Relaxed structures: Fm-3m KF(100) on R-3m CuCrO2(1-102)

5 cells of KF(100) on 4 of CuCrO2(1-102), with [031] along [13-41]; the film is strained by +1.1% and +0.7% in the plane and −0.1% along its normal. The learned potential PET-MAD placed the film on the substrate, for up to three pairs of terminations. DFT then relaxed up to 6 Å on each side of the interface, with the rest of the substrate held and the rest of the film rigid, and the same atoms of each slab alone.

The interface (32 Cr, 32 Cu, 35 F, 35 K and 64 O atoms), relaxed in r2SCAN+rVV10:
198
Lattice="5.9385 5.962 0 -5.9385 5.962 0 0 0 50.4" pbc="T T F"
O -2.967 3.904 6.966
O 0.002 3.904 6.966
O 2.971 3.904 6.966
O 0.002 9.866 6.966
Cu -2.968 5.671 7.536
Cu 0.001 5.671 7.536
Cu 2.971 5.671 7.536
Cu 0.001 11.633 7.536
Cr -1.483 2.896 7.554
Cr 1.486 2.896 7.554
Cr -1.483 8.858 7.554
Cr 1.486 8.858 7.554
O -0.001 1.534 7.93
O -2.97 7.496 7.93
O -0.001 7.496 7.93
O 2.968 7.496 7.93
O -1.484 3.154 9.471
O 1.485 3.154 9.471
O -1.484 9.116 9.471
O 1.485 9.116 9.471
Cr -0.001 1.928 9.912
Cr -2.97 7.89 9.912
Cr -0.001 7.89 9.912
Cr 2.968 7.89 9.912
Cu -4.453 4.929 9.964
Cu -1.483 4.929 9.964
Cu 1.486 4.929 9.964
Cu 4.455 4.929 9.964
O -4.455 6.702 10.446
O -1.486 6.702 10.446
O 1.484 6.702 10.446
O 4.453 6.702 10.446
O 0 2.414 11.857
O -2.969 8.376 11.857
O 0 8.376 11.857
O 2.969 8.376 11.857
Cu -2.969 4.18 12.371
Cu 0 4.18 12.371
Cu 2.969 4.18 12.371
Cr -4.454 7.161 12.371
Cr -1.485 7.161 12.371
Cr 1.485 7.161 12.371
Cr 4.454 7.161 12.371
Cu 0 10.142 12.371
O -2.969 5.946 12.886
O 0 5.946 12.886
O 2.969 5.946 12.886
O 0 11.908 12.886
O -1.485 1.718 14.288
O 1.485 1.718 14.288
O -1.485 7.68 14.288
O 1.485 7.679 14.288
Cr 0 0.502 14.803
Cu -1.485 3.484 14.803
Cu 1.485 3.483 14.803
Cr -2.969 6.465 14.803
Cr 0 6.465 14.803
Cr 2.969 6.465 14.803
Cu -1.485 9.445 14.803
Cu 1.485 9.445 14.803
O -4.454 5.25 15.318
O -1.485 5.25 15.318
O 1.485 5.25 15.318
O 4.454 5.25 15.318
O 0 1.021 16.72
O -2.969 6.983 16.72
O 0 6.983 16.72
O 2.969 6.983 16.72
Cu 0 2.787 17.235
Cr -4.454 5.768 17.235
Cr -1.485 5.768 17.235
Cr 1.485 5.768 17.235
Cr 4.454 5.768 17.235
Cu -2.969 8.749 17.235
Cu 0 8.749 17.235
Cu 2.969 8.749 17.235
O -2.969 4.553 17.749
O 0 4.553 17.749
O 2.969 4.553 17.749
O 0 10.515 17.749
O -4.454 6.286 19.152
O -1.485 6.286 19.152
O 1.485 6.286 19.152
O 4.454 6.286 19.152
Cu -1.485 2.09 19.666
Cu 1.485 2.09 19.666
Cr -2.969 5.071 19.666
Cr 0 5.071 19.666
Cr 2.969 5.071 19.666
Cu -1.485 8.052 19.666
Cu 1.485 8.052 19.666
Cr 0 11.033 19.666
O -1.486 3.861 20.165
O 1.49 3.857 20.165
O -1.483 9.816 20.199
O 1.481 9.82 20.196
O 2.985 5.545 21.591
O -2.981 5.573 21.589
O 0.009 5.575 21.578
O -0.005 11.502 21.599
Cu 0 1.34 22.074
Cr 1.503 4.345 22.086
Cr -1.485 4.382 22.073
Cu -2.969 7.33 22.136
Cu -0.001 7.336 22.123
Cu 2.979 7.309 22.075
Cr 1.472 10.316 22.135
Cr -1.479 10.284 22.156
O -2.955 3.13 22.526
O -0.008 3.126 22.492
O 2.962 3.135 22.654
O 0.011 9.097 22.668
O -1.48 4.791 24.017
O 1.469 4.806 23.999
O -4.425 4.79 24.1
O 4.472 4.808 24.094
Cu 1.5 6.612 24.276
Cu 4.486 6.629 24.333
Cr -2.951 3.445 24.397
Cr 0.018 3.48 24.352
Cu -4.445 6.612 24.439
Cu -1.506 6.605 24.364
Cr 2.95 3.585 24.61
Cr 0.004 9.467 24.642
O -1.443 2.387 24.949
O 1.439 2.395 24.997
O -1.517 8.311 25.002
O 1.548 8.298 24.953
F 2.776 4.292 26.476
F 0.066 9.838 26.598
K 4.659 5.941 27.327
K 1.046 7.107 27.299
K -2.552 7.883 27.373
K -0.167 3.153 27.523
K -3.56 4.629 27.52
F -1.117 5.638 27.664
F -4.854 6.855 27.831
F 3.344 8.181 27.826
F -2.405 8.182 30.141
F -0.013 3.361 30.211
F -3.649 4.534 30.228
K 2.303 4.562 30.211
K -1.254 5.727 30.199
F 4.655 5.673 30.175
F 1.106 6.936 30.158
K -0.044 9.325 30.208
K -4.817 6.917 30.283
K 3.51 8.114 30.274
K -0.059 3.352 32.849
K -3.622 4.544 32.849
F 2.316 4.544 32.849
F -1.247 5.736 32.849
K 4.692 5.736 32.849
F -4.81 6.929 32.849
K 1.129 6.929 32.849
K -2.434 8.121 32.849
F 3.504 8.121 32.849
F -0.059 9.314 32.849
F -0.059 3.352 35.486
F -3.622 4.544 35.486
K 2.316 4.544 35.486
K -1.247 5.736 35.486
F 4.692 5.736 35.486
K -4.81 6.929 35.486
F 1.129 6.929 35.486
F -2.434 8.121 35.486
K 3.504 8.121 35.486
K -0.059 9.314 35.486
K -0.059 3.352 38.122
K -3.622 4.544 38.122
F 2.316 4.544 38.122
F -1.247 5.736 38.122
K 4.692 5.736 38.122
F -4.81 6.929 38.122
K 1.129 6.929 38.122
K -2.434 8.121 38.122
F 3.504 8.121 38.122
F -0.059 9.314 38.122
F -0.058 3.356 40.772
F -3.621 4.548 40.772
K 2.325 4.551 40.761
K -1.238 5.744 40.761
F 4.693 5.74 40.772
K -4.801 6.936 40.761
F 1.13 6.933 40.772
F -2.433 8.125 40.772
K 3.513 8.129 40.761
K -0.05 9.321 40.761
K -0.06 3.351 43.4
K -3.623 4.543 43.4
F 2.315 4.542 43.378
F -1.248 5.734 43.378
K 4.691 5.736 43.4
F -4.811 6.927 43.378
K 1.128 6.928 43.4
K -2.435 8.12 43.4
F 3.503 8.119 43.378
F -0.06 9.311 43.378

The strained slab of Fm-3m KF(100) alone (35 F and 35 K atoms), relaxed in r2SCAN+rVV10:
70
Lattice="5.9385 5.962 0 -5.9385 5.962 0 0 0 30.24" pbc="T T F"
K -0.046 3.342 7.206
K -3.609 4.534 7.206
F 2.329 4.534 7.224
F -1.234 5.726 7.224
K 4.705 5.726 7.206
F -4.797 6.919 7.224
K 1.141 6.919 7.206
K -2.421 8.111 7.206
F 3.517 8.111 7.224
F -0.046 9.303 7.224
F -0.047 3.342 9.839
F -3.61 4.535 9.839
K 2.329 4.534 9.848
K -1.234 5.727 9.848
F 4.704 5.727 9.839
K -4.797 6.919 9.848
F 1.141 6.92 9.839
F -2.422 8.112 9.839
K 3.517 8.111 9.848
K -0.046 9.304 9.848
K -0.046 3.342 12.484
K -3.609 4.534 12.484
F 2.33 4.534 12.484
F -1.233 5.727 12.484
K 4.705 5.726 12.484
F -4.796 6.919 12.484
K 1.142 6.919 12.484
K -2.421 8.111 12.484
F 3.517 8.111 12.484
F -0.046 9.304 12.484
F -0.046 3.342 15.12
F -3.609 4.534 15.12
K 2.33 4.534 15.12
K -1.233 5.727 15.12
F 4.705 5.726 15.12
K -4.796 6.919 15.12
F 1.142 6.919 15.12
F -2.421 8.111 15.12
K 3.517 8.111 15.12
K -0.046 9.304 15.12
K -0.046 3.342 17.757
K -3.609 4.534 17.757
F 2.33 4.534 17.757
F -1.233 5.727 17.757
K 4.705 5.726 17.757
F -4.796 6.919 17.757
K 1.142 6.919 17.757
K -2.421 8.111 17.757
F 3.517 8.111 17.757
F -0.046 9.304 17.757
F -0.045 3.346 20.407
F -3.608 4.538 20.407
K 2.339 4.542 20.395
K -1.224 5.734 20.395
F 4.706 5.73 20.407
K -4.787 6.926 20.395
F 1.143 6.923 20.407
F -2.42 8.115 20.407
K 3.527 8.119 20.395
K -0.036 9.311 20.395
K -0.046 3.341 23.034
K -3.609 4.533 23.034
F 2.329 4.532 23.012
F -1.234 5.724 23.012
K 4.705 5.726 23.034
F -4.798 6.917 23.012
K 1.141 6.918 23.034
K -2.422 8.111 23.034
F 3.516 8.109 23.012
F -0.047 9.302 23.012
